Relaxed structures from a DFT study of SiHMe3 adsorbed on bare Ti(0001)

They can include metastable forms and reference structures, such as a clean host or a free molecule. Learned potentials proposed many of the starting structures, and made any amorphous part.

A slab (C3H10SiTi64, net moment 3 μB), relaxed in r2SCAN+rVV10 with the first 32 atoms held:
78
Lattice="11.7103 0 0 -5.8552 10.1414 0 0 0 28" pbc="T T F"
Ti 0 1.69 5
Ti 2.928 1.69 5
Ti 5.855 1.69 5
Ti 8.783 1.69 5
Ti -1.464 4.226 5
Ti 1.464 4.226 5
Ti 4.391 4.226 5
Ti 7.319 4.226 5
Ti -2.928 6.761 5
Ti 0 6.761 5
Ti 2.928 6.761 5
Ti 5.855 6.761 5
Ti -4.391 9.296 5
Ti -1.464 9.296 5
Ti 1.464 9.296 5
Ti 4.391 9.296 5
Ti 1.464 0.845 7.313
Ti 4.391 0.845 7.313
Ti 7.319 0.845 7.313
Ti 10.246 0.845 7.313
Ti 0 3.381 7.313
Ti 2.928 3.381 7.313
Ti 5.855 3.381 7.313
Ti 8.783 3.381 7.313
Ti -1.464 5.916 7.313
Ti 1.464 5.916 7.313
Ti 4.391 5.916 7.313
Ti 7.319 5.916 7.313
Ti -2.928 8.451 7.313
Ti 0 8.451 7.313
Ti 2.928 8.451 7.313
Ti 5.855 8.451 7.313
Ti 0.014 1.698 9.688
Ti -2.894 6.733 9.749
Ti -0.025 6.733 9.749
Ti 2.931 1.667 9.78
Ti 5.852 1.677 9.79
Ti 8.8 1.683 9.751
Ti -1.459 4.225 9.769
Ti 1.486 4.222 9.767
Ti 4.41 4.211 9.755
Ti 7.299 4.209 9.766
Ti 2.893 6.803 9.777
Ti 5.899 6.807 9.764
Ti 4.39 9.232 9.779
Ti -4.461 9.292 9.791
Ti -1.464 9.327 9.755
Ti 1.517 9.277 9.777
Ti 8.784 3.379 11.949
Ti 1.438 5.922 11.938
Ti 4.393 5.931 11.891
Ti 7.331 5.919 11.93
Ti -2.95 8.449 11.904
Ti 0.005 8.442 11.905
Ti 4.381 0.841 11.998
Ti 7.348 0.837 11.956
Ti 10.315 0.814 11.952
Ti 1.416 0.878 11.974
Ti -0.003 3.34 11.959
Ti 2.945 3.388 11.963
Ti 5.856 3.374 11.985
Ti -1.459 5.903 11.992
Ti 2.958 8.501 12.128
Ti 5.799 8.458 12.139
H -0.017 1.701 13.011
H 2.187 7.832 14.042
H 6.529 7.822 14.095
Si 4.363 9.377 14.27
C 2.824 8.357 14.797
C 5.904 8.381 14.833
H 9.329 1.368 15.245
H 2.132 9.013 15.33
H -5.11 9.06 15.331
C 10.186 0.721 15.44
H -0.619 1.321 15.355
H 3.139 7.552 15.466
H 5.595 7.607 15.541
H 10.109 0.352 16.469

A slab (C3H10SiTi64, net moment 2.5 μB), relaxed in r2SCAN+rVV10 with the first 32 atoms held:
78
Lattice="11.7103 0 0 -5.8552 10.1414 0 0 0 28" pbc="T T F"
Ti 0 1.69 5
Ti 2.928 1.69 5
Ti 5.855 1.69 5
Ti 8.783 1.69 5
Ti -1.464 4.226 5
Ti 1.464 4.226 5
Ti 4.391 4.226 5
Ti 7.319 4.226 5
Ti -2.928 6.761 5
Ti 0 6.761 5
Ti 2.928 6.761 5
Ti 5.855 6.761 5
Ti -4.391 9.296 5
Ti -1.464 9.296 5
Ti 1.464 9.296 5
Ti 4.391 9.296 5
Ti 1.464 0.845 7.313
Ti 4.391 0.845 7.313
Ti 7.319 0.845 7.313
Ti 10.246 0.845 7.313
Ti 0 3.381 7.313
Ti 2.928 3.381 7.313
Ti 5.855 3.381 7.313
Ti 8.783 3.381 7.313
Ti -1.464 5.916 7.313
Ti 1.464 5.916 7.313
Ti 4.391 5.916 7.313
Ti 7.319 5.916 7.313
Ti -2.928 8.451 7.313
Ti 0 8.451 7.313
Ti 2.928 8.451 7.313
Ti 5.855 8.451 7.313
Ti -0.006 1.684 9.771
Ti 2.928 1.701 9.77
Ti 5.866 1.685 9.772
Ti 8.785 1.684 9.769
Ti -1.458 4.235 9.765
Ti 1.476 4.219 9.77
Ti 4.382 4.219 9.77
Ti 7.318 4.235 9.766
Ti 5.865 6.749 9.766
Ti -2.927 6.76 9.768
Ti -0.006 6.752 9.765
Ti 2.929 6.77 9.771
Ti -4.376 9.295 9.766
Ti -1.472 9.293 9.765
Ti 1.47 9.297 9.769
Ti 4.389 9.297 9.768
Ti 1.467 0.845 11.96
Ti 4.386 0.845 11.959
Ti 7.32 0.845 11.978
Ti 10.246 0.844 11.976
Ti 0.001 3.384 11.958
Ti 2.928 3.381 11.984
Ti 5.853 3.386 11.96
Ti 8.782 3.376 11.951
Ti -1.464 5.915 11.99
Ti 1.461 5.913 11.959
Ti 4.393 5.914 11.959
Ti 7.319 5.915 11.992
Ti -2.925 8.452 11.991
Ti 0.004 8.454 11.951
Ti 2.928 8.453 11.977
Ti 5.853 8.453 11.951
H -2.924 6.759 13.208
Si -2.914 6.753 14.833
H -1.351 4.823 15.088
H 7.235 4.827 15.12
H -0.464 6.356 15.103
H 6.344 6.357 15.088
H -3.798 9.07 15.116
H -2.027 9.072 15.091
C -1.385 5.862 15.419
C 7.263 5.874 15.426
C -2.907 8.52 15.426
H -1.412 5.867 16.516
H 7.277 5.907 16.522
H -2.89 8.492 16.522

A slab (C3H10SiTi64, net moment 2.2 μB), relaxed in r2SCAN+rVV10 with the first 32 atoms held:
78
Lattice="11.7103 0 0 -5.8552 10.1414 0 0 0 28" pbc="T T F"
Ti 0 1.69 5
Ti 2.928 1.69 5
Ti 5.855 1.69 5
Ti 8.783 1.69 5
Ti -1.464 4.226 5
Ti 1.464 4.226 5
Ti 4.391 4.226 5
Ti 7.319 4.226 5
Ti -2.928 6.761 5
Ti 0 6.761 5
Ti 2.928 6.761 5
Ti 5.855 6.761 5
Ti -4.391 9.296 5
Ti -1.464 9.296 5
Ti 1.464 9.296 5
Ti 4.391 9.296 5
Ti 1.464 0.845 7.313
Ti 4.391 0.845 7.313
Ti 7.319 0.845 7.313
Ti 10.246 0.845 7.313
Ti 0 3.381 7.313
Ti 2.928 3.381 7.313
Ti 5.855 3.381 7.313
Ti 8.783 3.381 7.313
Ti -1.464 5.916 7.313
Ti 1.464 5.916 7.313
Ti 4.391 5.916 7.313
Ti 7.319 5.916 7.313
Ti -2.928 8.451 7.313
Ti 0 8.451 7.313
Ti 2.928 8.451 7.313
Ti 5.855 8.451 7.313
Ti 0.023 1.678 9.756
Ti 2.93 1.684 9.798
Ti 5.835 1.675 9.756
Ti 8.783 1.709 9.77
Ti -1.479 4.217 9.77
Ti 1.463 4.241 9.76
Ti 4.397 4.241 9.76
Ti 7.337 4.217 9.77
Ti 0.013 6.748 9.759
Ti -2.924 6.788 9.756
Ti 2.928 6.762 9.794
Ti 5.846 6.75 9.759
Ti -4.384 9.3 9.798
Ti -1.473 9.303 9.799
Ti 1.483 9.294 9.759
Ti 4.378 9.291 9.76
Ti 7.311 0.849 11.944
Ti 10.254 0.849 11.942
Ti 0.002 3.375 11.942
Ti 5.853 3.373 11.942
Ti -1.47 5.923 11.943
Ti 7.325 5.923 11.942
Ti 1.452 0.854 12.013
Ti 4.402 0.856 12.015
Ti 2.928 3.402 11.955
Ti 8.783 3.382 11.997
Ti 1.458 5.914 11.985
Ti 4.396 5.915 11.984
Ti -2.93 8.439 12.015
Ti 0.016 8.444 11.952
Ti 5.838 8.443 11.955
Ti 2.927 8.46 11.984
H 2.928 0 13.263
Si -2.926 10.139 14.879
H 0.488 0.456 15.112
H 4.551 1.881 15.105
H 1.418 1.962 15.147
H -3.871 7.846 15.143
H -2.101 7.795 15.109
H 5.387 0.32 15.15
C 4.482 0.849 15.456
C 1.416 0.916 15.457
C -2.964 8.368 15.454
H 1.419 0.888 16.554
H 4.453 0.867 16.552
H -2.941 8.384 16.551

A slab (C3H10SiTi64, net moment 2.8 μB), relaxed in r2SCAN+rVV10 with the first 32 atoms held:
78
Lattice="11.7103 0 0 -5.8552 10.1414 0 0 0 28" pbc="T T F"
Ti 0 1.69 5
Ti 2.928 1.69 5
Ti 5.855 1.69 5
Ti 8.783 1.69 5
Ti -1.464 4.226 5
Ti 1.464 4.226 5
Ti 4.391 4.226 5
Ti 7.319 4.226 5
Ti -2.928 6.761 5
Ti 0 6.761 5
Ti 2.928 6.761 5
Ti 5.855 6.761 5
Ti -4.391 9.296 5
Ti -1.464 9.296 5
Ti 1.464 9.296 5
Ti 4.391 9.296 5
Ti 1.464 0.845 7.313
Ti 4.391 0.845 7.313
Ti 7.319 0.845 7.313
Ti 10.246 0.845 7.313
Ti 0 3.381 7.313
Ti 2.928 3.381 7.313
Ti 5.855 3.381 7.313
Ti 8.783 3.381 7.313
Ti -1.464 5.916 7.313
Ti 1.464 5.916 7.313
Ti 4.391 5.916 7.313
Ti 7.319 5.916 7.313
Ti -2.928 8.451 7.313
Ti 0 8.451 7.313
Ti 2.928 8.451 7.313
Ti 5.855 8.451 7.313
Ti 4.419 4.25 9.722
Ti 1.449 4.254 9.723
Ti -2.922 6.755 9.723
Ti 2.93 1.608 9.767
Ti 0.092 1.673 9.798
Ti 5.766 1.673 9.798
Ti 8.784 1.716 9.766
Ti -1.486 4.195 9.773
Ti 7.342 4.193 9.773
Ti -0.017 6.753 9.764
Ti 2.927 6.755 9.785
Ti 5.879 6.762 9.762
Ti -4.43 9.345 9.774
Ti -1.423 9.345 9.773
Ti 1.496 9.264 9.751
Ti 4.367 9.263 9.752
Ti 7.284 0.833 11.907
Ti 10.281 0.834 11.906
Ti 0.01 3.398 11.94
Ti 2.931 3.369 11.868
Ti 5.847 3.394 11.943
Ti -1.484 5.913 11.942
Ti 7.338 5.913 11.938
Ti -2.929 8.451 11.895
Ti -0.001 8.454 11.945
Ti 5.857 8.456 11.95
Ti 8.781 3.371 12.013
Ti 1.457 5.924 11.966
Ti 4.402 5.925 11.96
Ti 2.929 8.452 11.996
Ti 1.539 0.829 12.188
Ti 4.315 0.828 12.189
H 2.927 1.857 13.036
H 0.743 1.241 14.19
H 5.114 1.251 14.182
Si -2.924 9.857 14.277
C 1.381 0.66 14.898
C 4.478 0.67 14.892
H -3.796 7.653 15.119
H -2.029 7.664 15.119
C -2.916 8.27 15.312
H -5.158 10.091 15.367
H -0.691 10.106 15.365
H 1.685 1.404 15.64
H 4.17 1.417 15.629
H -2.919 8.547 16.372

A slab (C3H10SiTi64, net moment 2.5 μB), relaxed in r2SCAN+rVV10 with the first 32 atoms held:
78
Lattice="11.7103 0 0 -5.8552 10.1414 0 0 0 28" pbc="T T F"
Ti 0 1.69 5
Ti 2.928 1.69 5
Ti 5.855 1.69 5
Ti 8.783 1.69 5
Ti -1.464 4.226 5
Ti 1.464 4.226 5
Ti 4.391 4.226 5
Ti 7.319 4.226 5
Ti -2.928 6.761 5
Ti 0 6.761 5
Ti 2.928 6.761 5
Ti 5.855 6.761 5
Ti -4.391 9.296 5
Ti -1.464 9.296 5
Ti 1.464 9.296 5
Ti 4.391 9.296 5
Ti 1.464 0.845 7.313
Ti 4.391 0.845 7.313
Ti 7.319 0.845 7.313
Ti 10.246 0.845 7.313
Ti 0 3.381 7.313
Ti 2.928 3.381 7.313
Ti 5.855 3.381 7.313
Ti 8.783 3.381 7.313
Ti -1.464 5.916 7.313
Ti 1.464 5.916 7.313
Ti 4.391 5.916 7.313
Ti 7.319 5.916 7.313
Ti -2.928 8.451 7.313
Ti 0 8.451 7.313
Ti 2.928 8.451 7.313
Ti 5.855 8.451 7.313
Ti -0.003 1.694 9.766
Ti 2.917 1.686 9.767
Ti 5.847 1.7 9.773
Ti 8.78 1.689 9.765
Ti -1.454 4.227 9.769
Ti 1.456 4.229 9.765
Ti 4.393 4.232 9.768
Ti 7.312 4.231 9.768
Ti -2.934 6.758 9.773
Ti -0.004 6.774 9.771
Ti 2.931 6.765 9.773
Ti 5.855 6.76 9.769
Ti -4.392 9.307 9.765
Ti -1.458 9.296 9.772
Ti 1.453 9.296 9.773
Ti 4.384 9.307 9.766
Ti 1.455 0.847 11.986
Ti 4.378 0.847 11.965
Ti 7.311 0.851 11.962
Ti 10.235 0.854 11.983
Ti 0.004 3.388 11.987
Ti 2.93 3.387 11.953
Ti 5.85 3.387 11.973
Ti 8.776 3.393 11.954
Ti -1.465 5.921 11.965
Ti 1.455 5.922 11.961
Ti 4.386 5.922 11.975
Ti 7.312 5.922 11.975
Ti -2.934 8.459 11.96
Ti -0.006 8.457 11.983
Ti 2.919 8.464 11.966
Ti 5.845 8.453 11.953
H -0.003 1.7 13.217
Si 0.019 1.712 14.843
H -0.134 4.211 14.939
H 9.651 0.321 14.97
H 2.264 0.606 14.96
H 9.298 2.031 15.246
H 1.516 3.654 15.243
H -4.895 9.587 15.24
C 1.283 0.471 15.423
C 10.025 1.239 15.432
C 0.463 3.429 15.417
H 1.407 0.608 16.505
H 10.079 1.066 16.514
H 0.27 3.477 16.495

A slab (C3H10SiTi64, net moment 2.9 μB), relaxed in r2SCAN+rVV10 with the first 32 atoms held:
78
Lattice="11.7103 0 0 -5.8552 10.1414 0 0 0 28" pbc="T T F"
Ti 0 1.69 5
Ti 2.928 1.69 5
Ti 5.855 1.69 5
Ti 8.783 1.69 5
Ti -1.464 4.226 5
Ti 1.464 4.226 5
Ti 4.391 4.226 5
Ti 7.319 4.226 5
Ti -2.928 6.761 5
Ti 0 6.761 5
Ti 2.928 6.761 5
Ti 5.855 6.761 5
Ti -4.391 9.296 5
Ti -1.464 9.296 5
Ti 1.464 9.296 5
Ti 4.391 9.296 5
Ti 1.464 0.845 7.313
Ti 4.391 0.845 7.313
Ti 7.319 0.845 7.313
Ti 10.246 0.845 7.313
Ti 0 3.381 7.313
Ti 2.928 3.381 7.313
Ti 5.855 3.381 7.313
Ti 8.783 3.381 7.313
Ti -1.464 5.916 7.313
Ti 1.464 5.916 7.313
Ti 4.391 5.916 7.313
Ti 7.319 5.916 7.313
Ti -2.928 8.451 7.313
Ti 0 8.451 7.313
Ti 2.928 8.451 7.313
Ti 5.855 8.451 7.313
Ti 5.841 1.673 9.747
Ti -1.482 4.191 9.748
Ti 5.849 6.729 9.738
Ti 0.037 6.756 9.741
Ti 4.368 9.286 9.729
Ti 0.061 1.634 9.79
Ti 2.876 1.695 9.789
Ti 8.781 1.719 9.769
Ti 4.386 4.215 9.756
Ti 7.352 4.224 9.778
Ti 1.472 4.269 9.757
Ti -2.963 6.834 9.775
Ti 2.932 6.774 9.776
Ti -1.475 9.253 9.76
Ti 1.481 9.313 9.767
Ti -4.318 9.354 9.818
Ti 4.351 0.823 11.946
Ti 10.247 0.839 11.916
Ti 0.029 3.367 11.935
Ti 5.852 3.37 11.933
Ti -1.462 5.915 11.876
Ti 7.317 5.922 11.943
Ti 0.002 8.463 11.936
Ti 5.883 8.462 11.881
Ti 7.307 0.868 11.952
Ti 2.905 3.375 11.975
Ti 8.794 3.386 12.003
Ti 1.474 5.939 11.981
Ti 4.39 5.904 11.956
Ti 2.934 8.462 11.972
Ti -2.9 8.478 12.123
Ti 1.486 0.871 12.202
H 1.462 2.65 13.037
H -2.916 7.449 14.04
H 0.494 0.81 14.202
Si -2.841 10.116 14.28
C -2.78 8.267 14.791
C 1.331 0.64 14.915
H 5.308 0.447 15.185
H 4.292 1.89 15.262
H -1.81 8.06 15.251
C 4.298 0.806 15.393
H 1.472 1.587 15.438
H -3.568 8.073 15.524
H -4.93 10.043 15.611
H 4.064 0.585 16.44

A slab (C3H10SiTi64, net moment 11.7 μB), relaxed in rev-vdW-DF2 with the first 32 atoms held:
78
Lattice="11.6682 0 0 -5.8341 10.1049 0 0 0 27.8992" pbc="T T F"
Ti 0 1.684 4.982
Ti 2.917 1.684 4.982
Ti 5.834 1.684 4.982
Ti 8.751 1.684 4.982
Ti -1.459 4.211 4.982
Ti 1.459 4.211 4.982
Ti 4.375 4.211 4.982
Ti 7.293 4.211 4.982
Ti -2.917 6.737 4.982
Ti 0 6.737 4.982
Ti 2.917 6.737 4.982
Ti 5.834 6.737 4.982
Ti -4.375 9.262 4.982
Ti -1.459 9.262 4.982
Ti 1.459 9.262 4.982
Ti 4.375 9.262 4.982
Ti 1.459 0.842 7.287
Ti 4.375 0.842 7.287
Ti 7.293 0.842 7.287
Ti 10.209 0.842 7.287
Ti 0 3.369 7.287
Ti 2.918 3.369 7.287
Ti 5.834 3.369 7.287
Ti 8.751 3.369 7.287
Ti -1.459 5.895 7.287
Ti 1.459 5.895 7.287
Ti 4.375 5.895 7.287
Ti 7.293 5.895 7.287
Ti -2.917 8.421 7.287
Ti 0 8.421 7.287
Ti 2.918 8.421 7.287
Ti 5.834 8.421 7.287
Ti -0.022 1.683 9.694
Ti 2.905 1.703 9.675
Ti 5.833 1.685 9.693
Ti 8.739 1.684 9.663
Ti -1.474 4.225 9.674
Ti 1.455 4.213 9.674
Ti 4.354 4.211 9.675
Ti 7.284 4.226 9.674
Ti -2.926 6.742 9.676
Ti -0.021 6.743 9.674
Ti 5.832 6.744 9.674
Ti 2.907 6.756 9.694
Ti -4.383 9.262 9.674
Ti -1.476 9.262 9.673
Ti 1.453 9.273 9.663
Ti 4.353 9.276 9.663
Ti 1.474 0.834 11.834
Ti 4.362 0.834 11.832
Ti 7.312 0.831 11.848
Ti 8.752 3.344 11.817
Ti 0.002 3.381 11.832
Ti 2.917 3.368 11.842
Ti 5.835 3.384 11.832
Ti 1.449 5.886 11.833
Ti 4.391 5.885 11.834
Ti 0.021 8.433 11.817
Ti 5.811 8.434 11.815
Ti 10.196 0.834 11.853
Ti -1.452 5.891 11.859
Ti 7.293 5.895 11.86
Ti -2.917 8.42 11.859
Ti 2.917 8.436 11.853
H -2.915 6.735 13.128
Si -2.918 6.734 14.765
H -1.331 4.808 15.024
H 7.199 4.782 15.043
H 6.289 6.318 15.023
H -0.452 6.361 15.034
H -3.828 9.055 15.042
H -2.043 9.071 15.027
C 7.218 5.835 15.359
C -1.373 5.855 15.356
C -2.928 8.509 15.36
H -1.402 5.864 16.461
H 7.238 5.863 16.464
H -2.919 8.478 16.465

A slab (C3H10SiTi64, net moment 4 μB), relaxed in vdW-DF2 with the first 32 atoms held:
78
Lattice="11.8977 0 0 -5.9488 10.3037 0 0 0 28.448" pbc="T T F"
Ti 0 1.717 5.08
Ti 2.975 1.717 5.08
Ti 5.949 1.717 5.08
Ti 8.924 1.717 5.08
Ti -1.487 4.294 5.08
Ti 1.487 4.294 5.08
Ti 4.461 4.294 5.08
Ti 7.436 4.294 5.08
Ti -2.975 6.869 5.08
Ti 0 6.869 5.08
Ti 2.975 6.869 5.08
Ti 5.949 6.869 5.08
Ti -4.461 9.445 5.08
Ti -1.487 9.445 5.08
Ti 1.487 9.445 5.08
Ti 4.461 9.445 5.08
Ti 1.487 0.859 7.43
Ti 4.461 0.859 7.43
Ti 7.436 0.859 7.43
Ti 10.41 0.859 7.43
Ti 0 3.435 7.43
Ti 2.975 3.435 7.43
Ti 5.949 3.435 7.43
Ti 8.924 3.435 7.43
Ti -1.487 6.011 7.43
Ti 1.487 6.011 7.43
Ti 4.461 6.011 7.43
Ti 7.436 6.011 7.43
Ti -2.975 8.586 7.43
Ti 0 8.586 7.43
Ti 2.975 8.586 7.43
Ti 5.949 8.586 7.43
Ti 8.913 1.711 9.845
Ti 1.483 9.45 9.846
Ti 4.441 9.452 9.849
Ti -0.018 1.715 9.89
Ti 2.963 1.732 9.863
Ti 5.944 1.716 9.891
Ti -1.502 4.305 9.861
Ti 1.486 4.291 9.862
Ti 4.44 4.291 9.861
Ti 7.427 4.304 9.862
Ti -2.982 6.87 9.896
Ti -0.021 6.87 9.861
Ti 2.964 6.879 9.891
Ti 5.946 6.871 9.861
Ti -4.47 9.442 9.86
Ti -1.503 9.444 9.86
Ti 8.923 3.401 12.038
Ti 0.021 8.595 12.039
Ti 5.926 8.595 12.04
Ti 1.506 0.841 12.071
Ti 4.441 0.841 12.072
Ti 7.455 0.843 12.075
Ti 10.392 0.846 12.08
Ti 2.975 3.431 12.068
Ti -0.003 3.454 12.07
Ti 5.949 3.455 12.071
Ti -1.468 5.994 12.097
Ti 1.464 5.998 12.071
Ti 4.484 5.996 12.071
Ti 7.419 5.998 12.096
Ti -2.976 8.605 12.091
Ti 2.972 8.602 12.081
H -2.971 6.826 13.713
Si -2.966 6.816 15.298
H -1.367 4.892 15.529
H 7.368 4.867 15.543
H -0.495 6.432 15.535
H 6.469 6.391 15.539
H -3.864 9.147 15.547
H -2.095 9.157 15.542
C -1.403 5.928 15.874
C 7.385 5.906 15.881
C -2.975 8.609 15.884
H -1.396 5.919 16.97
H 7.378 5.904 16.977
H -2.973 8.614 16.98

A slab (C3H10SiTi64, net moment 10.4 μB), relaxed in rev-vdW-DF2 with the first 32 atoms held:
78
Lattice="11.6682 0 0 -5.8341 10.1049 0 0 0 27.8992" pbc="T T F"
Ti 0 1.684 4.982
Ti 2.917 1.684 4.982
Ti 5.834 1.684 4.982
Ti 8.751 1.684 4.982
Ti -1.459 4.211 4.982
Ti 1.459 4.211 4.982
Ti 4.375 4.211 4.982
Ti 7.293 4.211 4.982
Ti -2.917 6.737 4.982
Ti 0 6.737 4.982
Ti 2.917 6.737 4.982
Ti 5.834 6.737 4.982
Ti -4.375 9.262 4.982
Ti -1.459 9.262 4.982
Ti 1.459 9.262 4.982
Ti 4.375 9.262 4.982
Ti 1.459 0.842 7.287
Ti 4.375 0.842 7.287
Ti 7.293 0.842 7.287
Ti 10.209 0.842 7.287
Ti 0 3.369 7.287
Ti 2.918 3.369 7.287
Ti 5.834 3.369 7.287
Ti 8.751 3.369 7.287
Ti -1.459 5.895 7.287
Ti 1.459 5.895 7.287
Ti 4.375 5.895 7.287
Ti 7.293 5.895 7.287
Ti -2.917 8.421 7.287
Ti 0 8.421 7.287
Ti 2.918 8.421 7.287
Ti 5.834 8.421 7.287
Ti -0.008 1.695 9.605
Ti 7.247 4.182 9.647
Ti 2.948 1.687 9.672
Ti 5.809 1.667 9.683
Ti 8.768 1.695 9.682
Ti -1.481 4.245 9.692
Ti 1.489 4.183 9.679
Ti 4.369 4.219 9.676
Ti -2.88 6.715 9.656
Ti -0.063 6.692 9.651
Ti 2.847 6.802 9.679
Ti 5.875 6.786 9.665
Ti 4.356 9.181 9.683
Ti -4.476 9.252 9.742
Ti -1.487 9.345 9.655
Ti 1.529 9.258 9.694
Ti -0.002 8.399 11.743
Ti 7.316 0.847 11.824
Ti 1.43 0.922 11.831
Ti -0.029 3.317 11.823
Ti 5.833 3.353 11.849
Ti 8.721 3.391 11.826
Ti 1.417 5.904 11.788
Ti 7.316 5.881 11.776
Ti 4.357 5.959 11.764
Ti -2.893 8.397 11.776
Ti 4.381 0.84 11.898
Ti 10.29 0.752 11.854
Ti 2.945 3.36 11.856
Ti -1.461 5.897 11.923
Ti 2.931 8.441 12.14
Ti 5.733 8.367 12.084
H -0.017 1.686 12.892
H 6.523 7.729 13.976
H 2.139 7.819 13.992
Si 4.378 9.35 14.195
C 2.821 8.338 14.729
C 5.922 8.321 14.725
H 9.342 1.369 15.222
H -5.015 8.991 15.204
H -0.547 1.332 15.272
H 2.148 9.004 15.29
C 10.215 0.722 15.389
H 3.146 7.516 15.386
H 5.607 7.555 15.451
H 10.177 0.345 16.425

A slab (C3H10SiTi64, net moment 3.4 μB), relaxed in vdW-DF2 with the first 32 atoms held:
78
Lattice="11.8977 0 0 -5.9488 10.3037 0 0 0 28.448" pbc="T T F"
Ti 0 1.717 5.08
Ti 2.975 1.717 5.08
Ti 5.949 1.717 5.08
Ti 8.924 1.717 5.08
Ti -1.487 4.294 5.08
Ti 1.487 4.294 5.08
Ti 4.461 4.294 5.08
Ti 7.436 4.294 5.08
Ti -2.975 6.869 5.08
Ti 0 6.869 5.08
Ti 2.975 6.869 5.08
Ti 5.949 6.869 5.08
Ti -4.461 9.445 5.08
Ti -1.487 9.445 5.08
Ti 1.487 9.445 5.08
Ti 4.461 9.445 5.08
Ti 1.487 0.859 7.43
Ti 4.461 0.859 7.43
Ti 7.436 0.859 7.43
Ti 10.41 0.859 7.43
Ti 0 3.435 7.43
Ti 2.975 3.435 7.43
Ti 5.949 3.435 7.43
Ti 8.924 3.435 7.43
Ti -1.487 6.011 7.43
Ti 1.487 6.011 7.43
Ti 4.461 6.011 7.43
Ti 7.436 6.011 7.43
Ti -2.975 8.586 7.43
Ti 0 8.586 7.43
Ti 2.975 8.586 7.43
Ti 5.949 8.586 7.43
Ti -0.017 1.712 9.82
Ti 3.005 1.724 9.85
Ti 4.453 4.291 9.849
Ti 7.405 4.285 9.845
Ti -0.063 6.842 9.834
Ti 5.981 6.888 9.831
Ti 5.943 1.706 9.869
Ti 8.97 1.728 9.889
Ti -1.493 4.333 9.865
Ti 1.523 4.255 9.876
Ti -2.965 6.862 9.869
Ti 2.951 6.943 9.891
Ti 1.535 9.404 9.882
Ti 4.407 9.413 9.881
Ti -4.53 9.46 9.92
Ti -1.505 9.504 9.855
Ti 7.475 0.834 12.029
Ti 8.91 3.469 12.041
Ti 1.444 6.026 12.005
Ti 4.467 6.034 12.004
Ti 7.442 6.003 12.044
Ti -2.958 8.591 12.037
Ti 0.003 8.56 12.002
Ti 4.473 0.862 12.111
Ti 1.493 0.96 12.075
Ti -0.034 3.391 12.062
Ti 3.026 3.424 12.088
Ti 5.958 3.424 12.073
Ti -1.492 6.016 12.129
Ti 5.829 8.538 12.135
Ti 10.503 0.768 12.165
Ti 3.001 8.612 12.39
H 0.029 1.739 13.142
H 2.184 8.084 14.364
Si 4.507 9.45 14.609
C 2.897 8.472 15.126
H 6.1 7.514 15.157
H 9.492 1.432 15.252
H -5.016 9.078 15.431
H -0.66 1.384 15.536
C 5.938 8.533 15.518
C 10.317 0.8 15.59
H 3.191 7.586 15.694
H 2.283 9.116 15.762
H 10.137 0.546 16.641
H 5.683 8.474 16.583
